Relaxed surfaces of V3S (I-42m)

Miller indices refer to the conventional cell with roughly a = 9.5 Å, c = 4.6 Å. A slab's termination, or an adsorbate's site, needn't be the most stable one. Unless it was free, the lattice is the bulk crystal's, which may come from another functional.

A (110) slab (8 S and 24 V atoms), relaxed in RPBE with the first 12 atoms held:
32
Lattice="4.5753 0 0 2.2877 6.7246 0 0 0 26.6502" pbc="T T F"
V 3.486 0 11.195
S 2.288 1.941 11.904
S 4.575 4.783 11.904
V 4.575 2.405 12.368
V 2.288 4.32 12.368
V 1.205 0 12.646
V 3.493 0 14.005
V 2.288 2.405 14.282
V 4.575 4.32 14.282
S 4.575 1.941 14.746
S 2.288 4.783 14.746
V 1.198 0 15.456
V 0.981 0 7.655
S 2.313 1.906 7.712
S 4.601 4.819 7.712
V 4.569 2.469 7.782
V 2.281 4.256 7.782
V 3.427 0 8.666
V 3.356 2.628 9.931
V 5.644 4.097 9.931
V 1.074 1.244 9.954
V 3.362 5.481 9.954
V 3.362 1.244 16.697
V 1.069 2.628 16.719
V 3.356 4.097 16.719
V 5.649 5.481 16.697
V 1.139 0 17.984
S 4.601 1.906 18.938
V 2.281 2.469 18.868
V 4.569 4.256 18.868
S 2.313 4.819 18.938
V 3.269 0 18.995

A (110) slab with N added as an adsorbate (1 N, 16 S and 48 V atoms), relaxed in RPBE with the first 44 atoms held:
65
Lattice="2.2877 6.7246 0 -9.1506 0 0 0 0 26.6502" pbc="T T F"
V -8.169 0 6.405
V -3.594 0 6.405
S -6.837 1.906 6.462
S -2.262 1.906 6.462
V -4.582 2.469 6.532
V -0.006 2.469 6.532
V -6.869 4.256 6.532
V -2.294 4.256 6.532
S -4.55 4.819 6.462
S 0.026 4.819 6.462
V -5.724 0 7.416
V -1.149 0 7.416
V -8.077 1.244 8.704
V -3.501 1.244 8.704
V -5.794 2.628 8.681
V -1.219 2.628 8.681
V -3.507 4.097 8.681
V 1.069 4.097 8.681
V -5.789 5.481 8.704
V -1.214 5.481 8.704
V -5.665 0 9.945
V -1.09 0 9.945
S -6.863 1.941 10.654
S -2.288 1.941 10.654
S -4.575 4.783 10.654
S 0 4.783 10.654
V -4.575 2.405 11.118
V 0 2.405 11.118
V -6.863 4.32 11.118
V -2.288 4.32 11.118
V -7.946 0 11.396
V -3.37 0 11.396
V -5.658 0 12.755
V -1.083 0 12.755
V -6.863 2.405 13.032
V -2.288 2.405 13.032
V -4.575 4.32 13.032
V 0 4.32 13.032
S -4.575 1.941 13.496
S 0 1.941 13.496
S -6.863 4.783 13.496
S -2.288 4.783 13.496
V -7.953 0 14.206
V -3.377 0 14.206
V -5.808 1.24 15.435
V -1.191 1.252 15.411
V -3.495 2.698 15.43
V -8.068 2.642 15.474
V -5.823 4.095 15.505
V -1.167 4.116 15.494
V -3.497 5.462 15.534
V 1.112 5.483 15.467
V -3.33 0.064 16.567
V -8.03 0.011 16.824
S -4.578 1.862 17.459
S -0.143 2.095 17.457
V -2.422 2.629 17.598
V -6.85 2.301 17.71
V -4.579 4.227 17.685
V -0.427 4.531 17.713
S -6.945 4.742 17.659
V -1.283 0.057 17.753
V -3.269 6.468 17.985
N -7.068 0.564 18.473
S -2.544 4.489 19.058

A (110) slab with N added as an adsorbate (1 N, 16 S and 48 V atoms), relaxed in RPBE with the first 44 atoms held:
65
Lattice="2.2877 6.7246 0 -9.1506 0 0 0 0 26.6502" pbc="T T F"
V -8.169 0 6.405
V -3.594 0 6.405
S -6.837 1.906 6.462
S -2.262 1.906 6.462
V -4.582 2.469 6.532
V -0.006 2.469 6.532
V -6.869 4.256 6.532
V -2.294 4.256 6.532
S -4.55 4.819 6.462
S 0.026 4.819 6.462
V -5.724 0 7.416
V -1.149 0 7.416
V -8.077 1.244 8.704
V -3.501 1.244 8.704
V -5.794 2.628 8.681
V -1.219 2.628 8.681
V -3.507 4.097 8.681
V 1.069 4.097 8.681
V -5.789 5.481 8.704
V -1.214 5.481 8.704
V -5.665 0 9.945
V -1.09 0 9.945
S -6.863 1.941 10.654
S -2.288 1.941 10.654
S -4.575 4.783 10.654
S 0 4.783 10.654
V -4.575 2.405 11.118
V 0 2.405 11.118
V -6.863 4.32 11.118
V -2.288 4.32 11.118
V -7.946 0 11.396
V -3.37 0 11.396
V -5.658 0 12.755
V -1.083 0 12.755
V -6.863 2.405 13.032
V -2.288 2.405 13.032
V -4.575 4.32 13.032
V 0 4.32 13.032
S -4.575 1.941 13.496
S 0 1.941 13.496
S -6.863 4.783 13.496
S -2.288 4.783 13.496
V -7.953 0 14.206
V -3.377 0 14.206
V 1.076 5.675 15.302
V -8.033 2.685 15.428
V -5.782 1.209 15.494
V -1.194 1.419 15.485
V -3.516 2.618 15.48
V -5.859 4.023 15.491
V -3.511 5.446 15.474
V -1.124 4.225 15.633
V -5.734 6.481 16.578
V -0.999 6.699 16.768
S -0.21 2.924 17.404
V 1.304 4.778 17.429
V -2.508 2.524 17.594
S -4.69 1.77 17.652
V -4.796 4.181 17.679
S -2.44 4.871 17.657
V -7.048 2.298 17.809
V -0.571 0.599 17.921
V -3.776 6.674 18.026
N -7.794 0.615 18.415
S -6.504 4.205 19.231

A (110) slab (16 S and 48 V atoms), relaxed in RPBE with the first 44 atoms held:
64
Lattice="2.2877 6.7246 0 -9.1506 0 0 0 0 26.6502" pbc="T T F"
V -8.169 0 6.405
V -3.594 0 6.405
S -6.837 1.906 6.462
S -2.262 1.906 6.462
V -4.582 2.469 6.532
V -0.006 2.469 6.532
V -6.869 4.256 6.532
V -2.294 4.256 6.532
S -4.55 4.819 6.462
S 0.026 4.819 6.462
V -5.724 0 7.416
V -1.149 0 7.416
V -8.077 1.244 8.704
V -3.501 1.244 8.704
V -5.794 2.628 8.681
V -1.219 2.628 8.681
V -3.507 4.097 8.681
V 1.069 4.097 8.681
V -5.789 5.481 8.704
V -1.214 5.481 8.704
V -5.665 0 9.945
V -1.09 0 9.945
S -6.863 1.941 10.654
S -2.288 1.941 10.654
S -4.575 4.783 10.654
S 0 4.783 10.654
V -4.575 2.405 11.118
V 0 2.405 11.118
V -6.863 4.32 11.118
V -2.288 4.32 11.118
V -7.946 0 11.396
V -3.37 0 11.396
V -5.658 0 12.755
V -1.083 0 12.755
V -6.863 2.405 13.032
V -2.288 2.405 13.032
V -4.575 4.32 13.032
V 0 4.32 13.032
S -4.575 1.941 13.496
S 0 1.941 13.496
S -6.863 4.783 13.496
S -2.288 4.783 13.496
V -7.953 0 14.206
V -3.377 0 14.206
V -1.177 1.244 15.455
V -5.793 1.253 15.462
V -8.096 2.631 15.5
V -3.521 2.67 15.482
V -5.833 4.084 15.476
V -1.213 4.109 15.509
V -3.513 5.451 15.496
V 1.09 5.468 15.467
V -3.37 0.038 16.551
V -5.654 6.625 16.739
S -4.608 1.78 17.601
S 0.005 1.901 17.623
V -6.844 2.387 17.569
V -2.355 2.5 17.627
V -4.588 4.179 17.704
V -0.365 4.376 17.703
S -6.893 4.74 17.676
V 0.979 6.696 17.748
V -3.124 6.256 17.799
S -2.522 4.385 19.054
